Relaxed point defects in TeTlScO6 (P321)

Each is one defect in a periodic cell, named by the atoms that it adds and removes. Nearby atoms may have rearranged, and its site needn't be the most stable one. Unless it was free, the lattice is the bulk crystal's, which may come from another functional.

Te in place of one Sc atom (O54Sc8Te10Tl9, charge +2, atomic moments summing to 0.9 μB), loosely relaxed in r2SCAN:
81
Lattice="8.9277 0 -4.952 -4.4639 7.7316 -4.952 4.4639 7.7316 4.952" pbc="T T T"
Sc 5.761 5.514 -7.452
Sc 1.869 7.74 -7.42
Sc 5.706 9.923 -7.42
O 4.498 4.19 -6.413
O 1.401 9.528 -6.371
O 7.538 9.462 -6.39
O 5.705 11.834 -6.361
O 7.433 4.636 -6.308
O 0.272 6.725 -6.327
O 3.124 6.851 -6.019
O 5.868 7.029 -6.027
O 4.331 9.289 -5.982
Tl 2.843 4.771 -4.996
Tl -1.169 7.702 -5.02
Tl 2.794 10.695 -4.977
Tl 7.242 2.879 -4.94
Te 4.448 7.693 -4.942
Tl 7.76 7.769 -4.871
Tl 7.22 12.576 -4.937
O -3.048 8.385 -3.855
O 8.828 13.877 -3.869
O 7.635 0.86 -3.828
O 4.343 6.146 -3.841
O 5.794 8.431 -3.813
O 3.053 8.574 -3.811
O 5.691 3.617 -3.564
O 9.238 8.744 -3.597
O -1.528 10.774 -3.591
O 7.446 10.848 -3.576
O 1.191 11.303 -3.565
O 4.74 1.008 -3.545
O 2.959 3.15 -3.536
O 8.913 3.522 -3.508
O -1.345 5.972 -3.506
O 1.438 6.005 -3.476
O 7.558 5.961 -3.541
O 0.296 8.657 -3.524
O 4.446 11.278 -3.516
O 5.842 13.695 -3.512
Sc 1.315 2.229 -2.451
Te 4.475 2.591 -2.489
Te 8.95 5.147 -2.475
Sc 5.778 5.495 -2.485
Te 1.808 7.732 -2.469
Sc 10.82 7.723 -2.493
Sc 5.786 10 -2.469
Te -0.051 10.328 -2.491
Te 8.962 10.311 -2.513
Te 4.452 12.891 -2.459
Sc 1.28 13.224 -2.498
Te -0.015 5.121 -2.431
O 1.413 9.464 -1.451
O 10.354 9.509 -1.458
O 3.085 1.791 -1.412
O 1.234 4.152 -1.373
O 4.472 4.204 -1.425
O 7.437 4.643 -1.401
O 9.221 6.732 -1.422
O 0.312 6.794 -1.399
O 7.572 9.506 -1.444
O -0.016 11.899 -1.427
O 5.679 11.864 -1.38
O 2.936 12.337 -1.402
O -0.086 1.574 -1.081
O 3.092 6.902 -1.147
O 12.062 6.866 -1.095
O 5.848 7.046 -1.118
O 4.361 9.324 -1.116
O 1.369 14.755 -1.132
Tl 2.822 4.788 0.016
Tl 7.841 7.728 -0.015
Te 13.375 7.721 -0.003
Te 4.491 7.779 -0.007
Tl 2.846 10.673 0.021
O 4.358 6.177 1.037
O 5.889 8.465 1.079
O 3.157 8.613 1.068
O 1.422 5.929 1.41
O 7.525 5.966 1.43
O 1.268 11.348 1.378
O 4.522 11.304 1.422

Te in place of one Tl atom (O54Sc9Te10Tl8, charge +3), loosely relaxed in r2SCAN:
81
Lattice="8.9277 0 -4.952 -4.4639 7.7316 -4.952 4.4639 7.7316 4.952" pbc="T T T"
Sc 5.744 5.503 -7.425
Sc 1.98 7.781 -7.397
Sc 5.695 9.995 -7.429
O 7.426 4.684 -6.468
O 7.496 9.453 -6.459
O 4.496 4.202 -6.386
O 1.45 9.511 -6.355
O 5.682 11.855 -6.348
O 0.04 6.844 -6.118
O 5.854 7.027 -6.06
O 4.354 9.28 -6.068
O 3.142 6.849 -6.02
Tl 7.261 2.967 -4.978
Te -1.238 7.725 -4.967
Tl 7.802 7.726 -4.952
Tl 2.873 4.781 -4.934
Te 4.463 7.731 -4.94
Tl 2.852 10.658 -4.936
Tl 7.216 12.56 -4.936
O -2.842 8.421 -3.963
O 5.862 8.469 -3.869
O 3.131 8.612 -3.874
O 8.861 13.924 -3.871
O 7.776 0.91 -3.797
O 4.375 6.167 -3.832
O 0.029 8.595 -3.803
O -1.362 6.168 -3.707
O 5.686 3.592 -3.555
O 9.217 8.749 -3.572
O 1.162 11.289 -3.622
O 4.773 0.956 -3.504
O 2.975 3.04 -3.451
O 8.892 3.573 -3.531
O 1.454 5.918 -3.55
O 7.523 5.987 -3.499
O 7.42 10.899 -3.534
O 4.487 11.301 -3.496
O 5.832 13.744 -3.336
Sc 1.256 2.269 -2.525
Te 4.525 2.536 -2.457
Te 0.048 5.175 -2.504
Sc 1.939 7.681 -2.508
Sc 10.807 7.74 -2.484
Sc 5.77 9.974 -2.457
Te -0.088 10.319 -2.545
Te 8.946 10.322 -2.503
Sc 1.257 13.156 -2.51
Te 8.915 5.182 -2.449
Sc 5.745 5.481 -2.443
Te 4.422 12.858 -2.397
O 1.313 9.437 -1.614
O 0.264 6.763 -1.472
O 10.382 9.55 -1.451
O -0.044 11.885 -1.454
O 1.206 4.124 -1.4
O 4.436 4.124 -1.402
O 7.425 4.628 -1.367
O 7.57 9.54 -1.41
O 2.902 12.275 -1.389
O 3.098 1.534 -1.283
O 9.249 6.733 -1.347
O 5.653 11.898 -1.299
O 12.198 6.836 -1.153
O -0.024 1.55 -1.087
O 3.166 6.862 -1.108
O 5.888 7.048 -1.097
O 4.354 9.306 -1.097
O 1.616 14.732 -1.007
Tl 2.756 4.872 -0.007
Te 4.479 7.733 -0.007
Tl 7.818 7.736 0.011
Tl 2.73 10.553 -0.026
O 4.384 6.158 1.08
O 5.871 8.436 1.111
O 3.157 8.592 1.091
O 2.891 3.137 1.353
O 1.381 5.975 1.438
O 4.428 11.311 1.401
O 1.223 11.358 1.355
O 7.537 5.975 1.501
Te 4.485 7.731 4.937

Te in place of one Tl atom (O54Sc9Te10Tl8, charge +1), loosely relaxed in r2SCAN:
81
Lattice="8.9277 0 -4.952 -4.4639 7.7316 -4.952 4.4639 7.7316 4.952" pbc="T T T"
Sc 5.75 5.479 -7.411
Sc 1.891 7.729 -7.431
Sc 5.747 9.988 -7.414
O 4.461 4.182 -6.384
O 7.422 4.624 -6.367
O 1.396 9.495 -6.379
O 7.524 9.512 -6.383
O 0.198 6.742 -6.349
O 5.684 11.858 -6.342
O 5.852 7.033 -6.061
O 4.367 9.298 -6.052
O 3.132 6.867 -6.044
Tl 7.259 2.915 -4.957
Te -1.175 7.737 -4.961
Te 4.451 7.731 -4.952
Tl 2.805 10.637 -4.955
Tl 7.251 12.555 -4.95
Tl 2.808 4.82 -4.946
Tl 7.796 7.737 -4.947
O 4.374 6.158 -3.86
O -2.954 8.448 -3.927
O 5.852 8.443 -3.86
O 3.125 8.592 -3.867
O 8.863 13.913 -3.856
O 7.685 0.88 -3.824
O 4.755 0.991 -3.566
O 5.693 3.6 -3.561
O 0.176 8.722 -3.581
O 9.211 8.732 -3.565
O -1.522 10.878 -3.557
O 7.43 10.861 -3.558
O 1.214 11.325 -3.577
O 10.159 11.341 -3.567
O 2.96 3.104 -3.535
O 8.913 3.553 -3.519
O -1.386 6.03 -3.537
O 1.395 5.957 -3.528
O 7.534 5.974 -3.508
O 4.472 11.265 -3.523
O 5.872 13.686 -3.499
Sc 1.276 2.262 -2.504
Te 4.481 2.563 -2.497
Te 0.01 5.167 -2.458
Te 8.924 5.163 -2.453
Sc 5.751 5.487 -2.469
Sc 1.882 7.729 -2.473
Sc 10.806 7.732 -2.484
Sc 5.768 9.968 -2.471
Te -0.02 10.327 -2.492
Te 8.937 10.307 -2.499
Te 4.462 12.863 -2.467
Sc 1.297 13.203 -2.5
O 1.38 9.501 -1.467
O 3.079 1.694 -1.416
O 1.225 4.128 -1.395
O 4.446 4.159 -1.429
O 7.421 4.61 -1.387
O 0.272 6.742 -1.395
O 9.224 6.73 -1.376
O 7.553 9.501 -1.431
O 10.349 9.519 -1.441
O -0.005 11.927 -1.433
O 5.69 11.866 -1.376
O 2.953 12.317 -1.405
O -0.061 1.557 -1.095
O 3.151 6.873 -1.1
O 12.134 6.855 -1.121
O 5.868 7.025 -1.096
O 4.38 9.305 -1.092
O 1.498 14.747 -1.044
Tl 2.781 4.85 0.001
Te 4.468 7.734 -0.003
Tl 7.807 7.725 -0.004
Tl 2.777 10.611 -0.014
O 4.378 6.164 1.09
O 5.867 8.434 1.105
O 3.153 8.595 1.093
O 7.541 5.945 1.422
O 1.392 5.957 1.438
O 4.439 11.3 1.427
Te 4.468 7.731 4.948

Te in place of one Tl atom (O54Sc9Te10Tl8, charge +2, atomic moments summing to 0.9 μB), loosely relaxed in r2SCAN:
81
Lattice="8.9277 0 -4.952 -4.4639 7.7316 -4.952 4.4639 7.7316 4.952" pbc="T T T"
Sc 5.748 5.494 -7.423
Sc 1.945 7.762 -7.412
Sc 5.718 9.991 -7.424
O 4.482 4.195 -6.387
O 7.424 4.653 -6.421
O 1.427 9.507 -6.369
O 7.509 9.472 -6.428
O 5.682 11.855 -6.342
O 0.127 6.792 -6.224
O 5.851 7.023 -6.056
O 4.355 9.283 -6.068
O 3.134 6.856 -6.024
Tl 7.261 2.944 -4.971
Te -1.196 7.729 -4.964
Tl 7.8 7.729 -4.951
Tl 2.846 4.798 -4.94
Te 4.457 7.732 -4.944
Tl 2.833 10.649 -4.944
Tl 7.228 12.562 -4.94
O -2.911 8.428 -3.938
O 5.858 8.466 -3.871
O 3.13 8.606 -3.869
O 8.849 13.921 -3.857
O 7.725 0.901 -3.816
O 4.374 6.168 -3.839
O 0.111 8.659 -3.695
O 5.688 3.599 -3.562
O -1.362 6.095 -3.617
O 9.213 8.742 -3.569
O 1.186 11.302 -3.602
O 10.155 11.352 -3.586
O 4.768 0.974 -3.535
O 2.967 3.074 -3.494
O 8.902 3.565 -3.525
O 1.431 5.933 -3.536
O 7.53 5.982 -3.502
O 7.424 10.884 -3.545
O 4.483 11.292 -3.509
O 5.852 13.722 -3.407
Sc 1.268 2.264 -2.513
Te 4.504 2.552 -2.478
Te 0.032 5.17 -2.482
Sc 5.748 5.484 -2.454
Sc 1.915 7.699 -2.491
Sc 10.806 7.738 -2.484
Sc 5.769 9.975 -2.463
Te -0.057 10.316 -2.525
Te 8.941 10.317 -2.502
Sc 1.274 13.173 -2.503
Te 8.921 5.173 -2.45
Te 4.442 12.866 -2.425
O 1.344 9.463 -1.545
O 3.098 1.619 -1.359
O 1.214 4.123 -1.394
O 4.442 4.143 -1.416
O 7.423 4.618 -1.377
O 9.237 6.731 -1.359
O 0.271 6.751 -1.433
O 7.562 9.524 -1.42
O 10.365 9.537 -1.449
O -0.03 11.898 -1.447
O 2.925 12.293 -1.395
O 5.669 11.883 -1.334
O -0.046 1.551 -1.095
O 12.158 6.844 -1.134
O 3.16 6.863 -1.104
O 5.88 7.04 -1.098
O 4.361 9.303 -1.098
O 1.542 14.734 -1.029
Tl 2.77 4.86 -0.002
Te 4.474 7.733 -0.006
Tl 7.814 7.734 0.005
Tl 2.752 10.578 -0.02
O 4.385 6.16 1.083
O 5.868 8.44 1.104
O 3.152 8.59 1.089
O 2.914 3.135 1.367
O 1.388 5.966 1.439
O 4.436 11.301 1.416
O 7.539 5.966 1.468
Te 4.473 7.73 4.942
